Relaxed structures: Pm-3m MgPd(111) on Pmn21 Cu2HgSiSe4(010)

6 cells of MgPd(111) on 2 of Cu2HgSiSe4(010), with [1-21] along [100]; the film is strained by +4.0% and −1.4% in the plane and −0.5% along its normal. The learned potential PET-MAD placed the film on the substrate, for up to three pairs of terminations. DFT then relaxed up to 6 Å on each side of the interface, with the rest of the substrate held and the rest of the film rigid, and the same atoms of each slab alone.

The interface (32 Cu, 16 Hg, 42 Mg, 42 Pd, 64 Se and 16 Si atoms), relaxed in r2SCAN+rVV10:
212
Lattice="0 8.0027 0 -13.1483 0 0 0 0 51.2" pbc="T T F"
Se -12.242 2.204 6.673
Se -5.668 2.204 6.673
Se -12.242 5.802 6.675
Se -5.668 5.802 6.675
Se -8.764 3.998 7.403
Se -2.19 3.998 7.403
Cu -10.088 2.074 7.546
Cu -3.514 2.074 7.546
Cu -10.086 5.92 7.543
Cu -3.512 5.92 7.543
Si -13.06 4.004 7.811
Si -6.486 4.004 7.811
Hg -13.021 0.005 7.967
Hg -6.447 0.005 7.967
Se -9.159 7.999 8.108
Se -2.585 7.999 8.108
Hg -9.858 3.996 9.938
Hg -3.284 3.996 9.938
Se -12.533 4.004 10.062
Se -5.959 4.004 10.062
Si -9.816 -0.001 10.294
Si -3.242 -0.001 10.294
Se -12.101 0 10.492
Se -5.526 0 10.492
Cu -13.142 2.009 11.239
Cu -6.567 2.009 11.239
Cu -13.142 5.994 11.239
Cu -6.567 5.994 11.239
Se -8.953 1.814 11.37
Se -2.379 1.814 11.37
Se -8.953 6.189 11.37
Se -2.379 6.189 11.37
Se -12.24 2.187 13.484
Se -5.666 2.187 13.484
Se -12.24 5.815 13.484
Se -5.666 5.815 13.484
Cu -9.854 1.993 13.615
Cu -3.28 1.993 13.615
Cu -9.854 6.01 13.615
Cu -3.28 6.01 13.615
Se -8.814 4.001 14.386
Se -2.239 4.001 14.386
Si -13.095 4.001 14.601
Si -6.521 4.001 14.601
Se -9.24 0 14.796
Hg -6.584 0 14.786
Se -2.666 0 14.796
Hg -0.01 0 14.786
Se -12.527 4.001 16.83
Hg -9.871 4.001 16.84
Se -5.953 4.001 16.83
Hg -3.297 4.001 16.84
Si -9.808 0 17.025
Si -3.234 0 17.025
Se -12.101 0 17.241
Se -5.527 0 17.241
Cu -13.142 2.009 18.011
Cu -6.567 2.009 18.011
Cu -13.142 5.994 18.011
Cu -6.567 5.994 18.011
Se -8.953 1.814 18.142
Se -2.379 1.814 18.142
Se -8.953 6.189 18.142
Se -2.379 6.189 18.142
Se -12.24 2.187 20.256
Se -5.666 2.187 20.256
Se -12.24 5.815 20.256
Se -5.666 5.815 20.256
Cu -9.854 1.993 20.387
Cu -3.28 1.993 20.387
Cu -9.854 6.01 20.387
Cu -3.28 6.01 20.387
Se -8.814 4.001 21.158
Se -2.239 4.001 21.158
Si -13.095 4.001 21.374
Si -6.521 4.001 21.374
Se -9.24 0 21.569
Hg -6.584 0 21.558
Se -2.666 0 21.569
Hg -0.01 0 21.558
Se -12.527 4.001 23.602
Hg -9.871 4.001 23.613
Se -5.953 4.001 23.602
Hg -3.297 4.001 23.613
Si -9.808 0 23.797
Si -3.234 0 23.797
Se -12.101 0 24.013
Se -5.527 0 24.013
Cu -13.142 2.009 24.783
Cu -6.567 2.009 24.783
Cu -13.142 5.994 24.783
Cu -6.567 5.994 24.783
Se -8.953 1.814 24.915
Se -2.379 1.814 24.915
Se -8.953 6.189 24.915
Se -2.379 6.189 24.915
Se -12.24 2.187 27.028
Se -5.666 2.187 27.028
Se -12.24 5.815 27.028
Se -5.666 5.815 27.028
Cu -9.879 2.12 27.117
Cu -3.308 5.934 27.118
Cu -3.284 1.88 27.154
Cu -9.847 6.078 27.163
Se -2.265 3.934 27.836
Se -8.804 4.063 27.935
Si -13.127 4.003 28.135
Se -9.279 0.136 28.229
Si -6.494 4.003 28.205
Se -2.681 7.878 28.281
Hg -6.621 7.995 28.294
Hg -0.026 7.992 28.325
Hg -10.048 3.685 30.272
Hg -3.281 4.324 30.285
Se -12.62 4.114 30.352
Si -9.688 0.044 30.5
Se -5.88 3.995 30.47
Si -3.166 7.978 30.564
Se -11.973 0.065 30.803
Se -5.449 0.062 30.795
Se -1.934 1.873 30.932
Se -8.603 6.083 30.955
Se -8.707 1.751 31.773
Se -2.08 6.276 31.752
Cu -12.869 2.036 32.12
Cu -6.342 5.96 32.117
Cu -4.258 1.929 32.189
Cu -10.723 5.845 32.243
Pd -10.62 3.215 33.007
Pd -12.923 7.129 33.012
Pd -2.07 3.25 33.06
Pd -6.34 3.353 33.052
Pd -4.146 7.236 33.07
Pd -8.566 7.406 33.149
Mg -6.307 0.707 33.727
Mg -12.865 4.56 33.68
Mg -10.854 0.654 33.774
Mg -1.963 0.718 33.769
Mg -4.229 4.667 33.771
Mg -8.546 4.77 33.774
Pd -12.955 2.049 34.737
Pd -8.534 2.008 34.696
Pd -1.951 5.998 34.652
Pd -6.364 6.097 34.741
Pd -4.191 2.048 34.767
Pd -10.778 6.039 34.785
Mg -10.745 3.436 35.61
Mg -6.396 3.469 35.632
Mg -1.997 3.463 35.648
Mg -12.976 7.454 35.621
Mg -4.161 7.46 35.647
Mg -8.585 7.456 35.699
Pd -10.786 0.832 36.517
Pd -6.377 0.832 36.512
Pd -1.999 0.856 36.525
Pd -12.954 4.842 36.509
Pd -8.588 4.833 36.532
Pd -4.193 4.848 36.526
Mg -12.958 2.246 37.42
Mg -8.575 2.227 37.389
Mg -4.197 2.247 37.431
Mg -10.777 6.243 37.438
Mg -6.386 6.24 37.424
Mg -1.995 6.24 37.382
Pd -10.769 3.658 38.329
Pd -6.386 3.658 38.329
Pd -2.003 3.658 38.329
Pd -12.96 7.66 38.329
Pd -8.577 7.66 38.329
Pd -4.194 7.66 38.329
Mg -10.769 0.991 39.232
Mg -6.386 0.991 39.232
Mg -2.003 0.991 39.232
Mg -12.96 4.992 39.232
Mg -8.577 4.992 39.232
Mg -4.194 4.992 39.232
Pd -12.959 2.357 40.121
Pd -8.576 2.357 40.121
Pd -4.193 2.357 40.121
Pd -10.767 6.359 40.121
Pd -6.384 6.359 40.121
Pd -2.002 6.359 40.121
Mg -10.766 3.713 40.986
Mg -6.383 3.713 40.986
Mg -2.001 3.713 40.986
Mg -12.957 7.715 40.986
Mg -8.575 7.715 40.986
Mg -4.192 7.715 40.986
Pd -10.765 1.078 41.913
Pd -6.383 1.078 41.913
Pd -2 1.078 41.913
Pd -12.957 5.079 41.913
Pd -8.574 5.079 41.913
Pd -4.191 5.079 41.913
Mg -12.957 2.425 42.862
Mg -8.574 2.425 42.862
Mg -4.192 2.425 42.862
Mg -10.766 6.426 42.862
Mg -6.383 6.426 42.862
Mg -2 6.426 42.862
Pd -10.767 3.786 43.587
Pd -6.384 3.786 43.587
Pd -2.001 3.786 43.587
Pd -12.958 7.787 43.587
Pd -8.575 7.787 43.587
Pd -4.192 7.787 43.587
Mg -10.765 1.116 44.608
Mg -6.382 1.116 44.608
Mg -2 1.116 44.608
Mg -12.957 5.117 44.608
Mg -8.574 5.117 44.608
Mg -4.191 5.117 44.608

The strained slab of Pm-3m MgPd(111) alone (42 Mg and 42 Pd atoms), relaxed in r2SCAN+rVV10:
84
Lattice="0 8.0027 0 -13.1483 0 0 0 0 25.6" pbc="T T F"
Pd -10.799 3.259 7.081
Pd -6.417 3.258 7.081
Pd -2.033 3.258 7.081
Pd -12.99 7.261 7.081
Pd -8.607 7.262 7.081
Pd -4.224 7.257 7.081
Mg -10.799 0.671 7.64
Mg -6.415 0.669 7.64
Mg -2.034 0.67 7.639
Mg -12.99 4.672 7.639
Mg -8.608 4.672 7.639
Mg -4.225 4.67 7.64
Pd -12.991 2.029 8.589
Pd -8.607 2.029 8.588
Pd -4.225 2.03 8.589
Pd -10.799 6.031 8.589
Pd -6.416 6.03 8.589
Pd -2.033 6.031 8.589
Mg -10.799 3.438 9.555
Mg -6.416 3.438 9.555
Mg -2.033 3.439 9.555
Mg -12.991 7.44 9.555
Mg -8.607 7.44 9.555
Mg -4.225 7.44 9.555
Pd -10.799 0.809 10.437
Pd -6.416 0.81 10.437
Pd -2.034 0.81 10.437
Pd -12.99 4.811 10.437
Pd -8.607 4.811 10.437
Pd -4.225 4.811 10.437
Mg -12.99 2.186 11.287
Mg -8.608 2.186 11.287
Mg -4.225 2.187 11.288
Mg -10.799 6.188 11.287
Mg -6.416 6.188 11.287
Mg -2.034 6.188 11.287
Pd -10.799 3.582 12.228
Pd -6.416 3.582 12.228
Pd -2.034 3.582 12.228
Pd -12.991 7.583 12.228
Pd -8.608 7.583 12.228
Pd -4.225 7.583 12.228
Mg -10.799 0.915 13.13
Mg -6.416 0.915 13.13
Mg -2.034 0.915 13.13
Mg -12.991 4.916 13.13
Mg -8.608 4.916 13.13
Mg -4.225 4.916 13.13
Pd -12.989 2.281 14.02
Pd -8.606 2.281 14.02
Pd -4.223 2.281 14.02
Pd -10.798 6.283 14.02
Pd -6.415 6.283 14.02
Pd -2.032 6.283 14.02
Mg -10.797 3.637 14.885
Mg -6.414 3.637 14.885
Mg -2.031 3.637 14.885
Mg -12.988 7.639 14.885
Mg -8.605 7.639 14.885
Mg -4.222 7.639 14.885
Pd -10.796 1.002 15.812
Pd -6.413 1.002 15.812
Pd -2.03 1.002 15.812
Pd -12.987 5.003 15.812
Pd -8.605 5.003 15.812
Pd -4.222 5.003 15.812
Mg -12.988 2.349 16.761
Mg -8.605 2.349 16.761
Mg -4.222 2.349 16.761
Mg -10.796 6.35 16.761
Mg -6.413 6.35 16.761
Mg -2.031 6.35 16.761
Pd -10.797 3.71 17.486
Pd -6.414 3.71 17.486
Pd -2.031 3.71 17.486
Pd -12.988 7.711 17.486
Pd -8.606 7.711 17.486
Pd -4.223 7.711 17.486
Mg -10.796 1.04 18.506
Mg -6.413 1.04 18.506
Mg -2.03 1.04 18.506
Mg -12.987 5.041 18.506
Mg -8.604 5.041 18.506
Mg -4.221 5.041 18.506

The interface (32 Cu, 16 Hg, 42 Mg, 42 Pd, 64 Se and 16 Si atoms), relaxed in r2SCAN+rVV10:
212
Lattice="0 8.0027 0 -13.1483 0 0 0 0 51.2" pbc="T T F"
Se -12.242 2.204 6.535
Se -5.668 2.204 6.535
Se -12.242 5.802 6.537
Se -5.668 5.802 6.537
Se -8.764 3.998 7.264
Se -2.19 3.998 7.264
Cu -10.088 2.074 7.408
Cu -3.514 2.074 7.408
Cu -10.086 5.92 7.405
Cu -3.512 5.92 7.405
Si -13.06 4.004 7.673
Si -6.486 4.004 7.673
Hg -13.021 0.005 7.829
Hg -6.447 0.005 7.829
Se -9.159 7.999 7.969
Se -2.585 7.999 7.969
Hg -9.858 3.996 9.799
Hg -3.284 3.996 9.799
Se -12.533 4.004 9.924
Se -5.959 4.004 9.924
Si -9.816 -0.001 10.156
Si -3.242 -0.001 10.156
Se -12.101 0 10.354
Se -5.526 0 10.354
Cu -13.142 2.009 11.101
Cu -6.567 2.009 11.101
Cu -13.142 5.994 11.101
Cu -6.567 5.994 11.101
Se -8.953 1.814 11.232
Se -2.379 1.814 11.232
Se -8.953 6.189 11.232
Se -2.379 6.189 11.232
Se -12.24 2.187 13.345
Se -5.666 2.187 13.345
Se -12.24 5.815 13.345
Se -5.666 5.815 13.345
Cu -9.854 1.993 13.477
Cu -3.28 1.993 13.477
Cu -9.854 6.01 13.477
Cu -3.28 6.01 13.477
Se -8.814 4.001 14.247
Se -2.239 4.001 14.247
Si -13.095 4.001 14.463
Si -6.521 4.001 14.463
Hg -6.584 0 14.647
Hg -0.01 0 14.647
Se -9.24 0 14.658
Se -2.666 0 14.658
Se -12.527 4.001 16.692
Hg -9.871 4.001 16.702
Se -5.953 4.001 16.692
Hg -3.297 4.001 16.702
Si -9.808 0 16.886
Si -3.234 0 16.886
Se -12.101 0 17.102
Se -5.527 0 17.102
Cu -13.142 2.009 17.873
Cu -6.567 2.009 17.873
Cu -13.142 5.994 17.873
Cu -6.567 5.994 17.873
Se -8.953 1.814 18.004
Se -2.379 1.814 18.004
Se -8.953 6.189 18.004
Se -2.379 6.189 18.004
Se -12.24 2.187 20.118
Se -5.666 2.187 20.118
Se -12.24 5.815 20.118
Se -5.666 5.815 20.118
Cu -9.854 1.993 20.249
Cu -3.28 1.993 20.249
Cu -9.854 6.01 20.249
Cu -3.28 6.01 20.249
Se -8.814 4.001 21.019
Se -2.239 4.001 21.019
Si -13.095 4.001 21.235
Si -6.521 4.001 21.235
Se -9.24 0 21.43
Hg -6.584 0 21.419
Se -2.666 0 21.43
Hg -0.01 0 21.419
Se -12.527 4.001 23.464
Hg -9.871 4.001 23.474
Se -5.953 4.001 23.464
Hg -3.297 4.001 23.474
Si -9.808 0 23.658
Si -3.234 0 23.658
Se -12.101 0 23.874
Se -5.527 0 23.874
Cu -13.142 2.009 24.645
Cu -6.567 2.009 24.645
Cu -13.142 5.994 24.645
Cu -6.567 5.994 24.645
Se -8.953 1.814 24.776
Se -2.379 1.814 24.776
Se -8.953 6.189 24.776
Se -2.379 6.189 24.776
Se -12.24 2.187 26.89
Se -5.666 2.187 26.89
Se -12.24 5.815 26.89
Se -5.666 5.815 26.89
Cu -3.289 1.864 27.024
Cu -9.858 1.995 27.014
Cu -3.311 5.935 26.973
Cu -9.845 6.032 27.066
Se -2.278 3.932 27.668
Se -8.82 3.992 27.8
Si -6.56 3.999 28.004
Hg -6.702 7.977 28.011
Si -13.129 4.002 28.057
Se -2.573 7.86 28.121
Hg -13.071 0.02 28.172
Se -9.282 0.059 28.306
Hg -3.35 3.556 30.054
Se -5.951 4.133 30.239
Hg -9.999 4.904 30.171
Se -13.018 3.967 30.308
Si -3.155 7.873 30.326
Se -5.387 0.212 30.399
Si -9.683 0.25 30.603
Se -11.978 7.989 30.679
Se -1.961 1.578 31.265
Se -9.282 2.298 31.528
Cu -11.999 5.809 31.606
Se -2.9 5.961 31.615
Cu -5.585 2.255 31.709
Se -8.187 6.823 31.703
Cu -12.039 3.631 32.651
Cu -5.606 7.737 32.723
Mg -5.515 4.916 33.017
Mg -12.172 0.951 33.103
Mg -1.006 5.193 33.209
Mg -9.893 5.27 33.159
Mg -7.681 1.26 33.262
Mg -3.438 1.29 33.336
Pd -10.072 2.489 34.064
Pd -3.542 6.544 34.104
Pd -0.992 2.523 34.191
Pd -12.069 6.474 34.206
Pd -7.532 6.533 34.174
Pd -5.554 2.509 34.256
Mg -7.753 3.885 35.013
Mg -3.299 3.895 35.005
Mg -1.18 7.847 35.011
Mg -9.878 7.881 35.024
Mg -12.08 3.938 35.149
Mg -5.519 7.974 35.229
Pd -12.092 1.187 35.854
Pd -5.532 5.235 35.856
Pd -9.851 5.282 35.914
Pd -1.184 5.272 35.931
Pd -7.761 1.296 35.963
Pd -3.267 1.292 35.973
Mg -9.935 2.657 36.805
Mg -1.106 2.663 36.84
Mg -3.346 6.66 36.821
Mg -5.521 2.69 36.886
Mg -12.098 6.662 36.854
Mg -7.698 6.664 36.855
Pd -9.902 0.049 37.761
Pd -5.514 0.069 37.836
Pd -1.133 0.057 37.759
Pd -7.723 4.05 37.765
Pd -12.095 4.066 37.792
Pd -3.333 4.057 37.754
Mg -12.094 1.473 38.663
Mg -7.711 1.473 38.663
Mg -3.328 1.473 38.663
Mg -9.902 5.474 38.663
Mg -5.52 5.474 38.663
Mg -1.137 5.474 38.663
Pd -9.902 2.807 39.565
Pd -5.52 2.807 39.565
Pd -1.137 2.807 39.565
Pd -12.094 6.808 39.565
Pd -7.711 6.808 39.565
Pd -3.328 6.808 39.565
Mg -9.902 0.187 40.478
Mg -5.519 0.187 40.478
Mg -1.136 0.187 40.478
Mg -12.093 4.189 40.478
Mg -7.71 4.189 40.478
Mg -3.327 4.189 40.478
Pd -12.091 1.555 41.331
Pd -7.709 1.555 41.331
Pd -3.326 1.555 41.331
Pd -9.9 5.556 41.331
Pd -5.517 5.556 41.331
Pd -1.135 5.556 41.331
Mg -9.901 2.923 42.208
Mg -5.519 2.923 42.208
Mg -1.136 2.923 42.208
Mg -12.093 6.924 42.208
Mg -7.71 6.924 42.208
Mg -3.327 6.924 42.208
Pd -9.902 0.304 43.206
Pd -5.519 0.304 43.206
Pd -1.136 0.304 43.206
Pd -12.093 4.306 43.206
Pd -7.71 4.306 43.206
Pd -3.328 4.306 43.206
Mg -12.092 1.659 44.087
Mg -7.71 1.659 44.087
Mg -3.327 1.659 44.087
Mg -9.901 5.66 44.087
Mg -5.518 5.66 44.087
Mg -1.135 5.66 44.087
Pd -9.902 3.059 44.697
Pd -5.519 3.059 44.697
Pd -1.136 3.059 44.697
Pd -12.093 7.061 44.697
Pd -7.71 7.061 44.697
Pd -3.328 7.061 44.697

The strained slab of Pm-3m MgPd(111) alone (42 Mg and 42 Pd atoms), relaxed in r2SCAN+rVV10:
84
Lattice="0 8.0027 0 -13.1483 0 0 0 0 25.6" pbc="T T F"
Mg -12.091 1.2 7.095
Mg -7.709 1.199 7.095
Mg -3.326 1.198 7.095
Mg -9.901 5.202 7.095
Mg -5.516 5.202 7.095
Mg -1.134 5.202 7.095
Pd -9.9 2.526 8.071
Pd -5.518 2.526 8.071
Pd -1.135 2.526 8.071
Pd -12.091 6.527 8.071
Pd -7.709 6.527 8.072
Pd -3.326 6.527 8.072
Mg -12.092 3.891 8.796
Mg -7.708 3.89 8.795
Mg -3.326 3.89 8.796
Mg -9.9 7.892 8.796
Mg -5.517 7.892 8.796
Mg -1.134 7.893 8.796
Pd -12.091 1.242 9.766
Pd -7.708 1.243 9.766
Pd -3.326 1.242 9.767
Pd -9.899 5.244 9.766
Pd -5.517 5.244 9.766
Pd -1.135 5.244 9.767
Mg -9.9 2.626 10.679
Mg -5.517 2.626 10.68
Mg -1.135 2.626 10.68
Mg -12.091 6.627 10.68
Mg -7.709 6.627 10.68
Mg -3.326 6.627 10.68
Pd -12.092 3.989 11.553
Pd -7.709 3.989 11.553
Pd -3.326 3.989 11.553
Pd -9.9 7.991 11.553
Pd -5.517 7.991 11.553
Pd -1.135 7.99 11.553
Mg -12.092 1.378 12.472
Mg -7.71 1.378 12.472
Mg -3.327 1.378 12.472
Mg -9.901 5.38 12.472
Mg -5.518 5.38 12.472
Mg -1.135 5.38 12.472
Pd -9.901 2.712 13.374
Pd -5.518 2.712 13.374
Pd -1.135 2.712 13.374
Pd -12.092 6.713 13.374
Pd -7.71 6.713 13.374
Pd -3.327 6.713 13.374
Mg -9.9 0.093 14.287
Mg -5.517 0.093 14.287
Mg -1.135 0.093 14.287
Mg -12.092 4.094 14.287
Mg -7.709 4.094 14.287
Mg -3.326 4.094 14.287
Pd -12.09 1.46 15.141
Pd -7.707 1.46 15.141
Pd -3.325 1.46 15.141
Pd -9.899 5.462 15.141
Pd -5.516 5.462 15.141
Pd -1.133 5.462 15.141
Mg -9.9 2.828 16.017
Mg -5.517 2.828 16.017
Mg -1.134 2.828 16.017
Mg -12.091 6.83 16.017
Mg -7.708 6.83 16.017
Mg -3.326 6.83 16.017
Pd -9.9 0.21 17.015
Pd -5.518 0.21 17.015
Pd -1.135 0.21 17.015
Pd -12.092 4.211 17.015
Pd -7.709 4.211 17.015
Pd -3.326 4.211 17.015
Mg -12.091 1.565 17.896
Mg -7.708 1.565 17.896
Mg -3.326 1.565 17.896
Mg -9.9 5.566 17.896
Mg -5.517 5.566 17.896
Mg -1.134 5.566 17.896
Pd -9.9 2.965 18.506
Pd -5.518 2.965 18.506
Pd -1.135 2.965 18.506
Pd -12.092 6.966 18.506
Pd -7.709 6.966 18.506
Pd -3.326 6.966 18.506
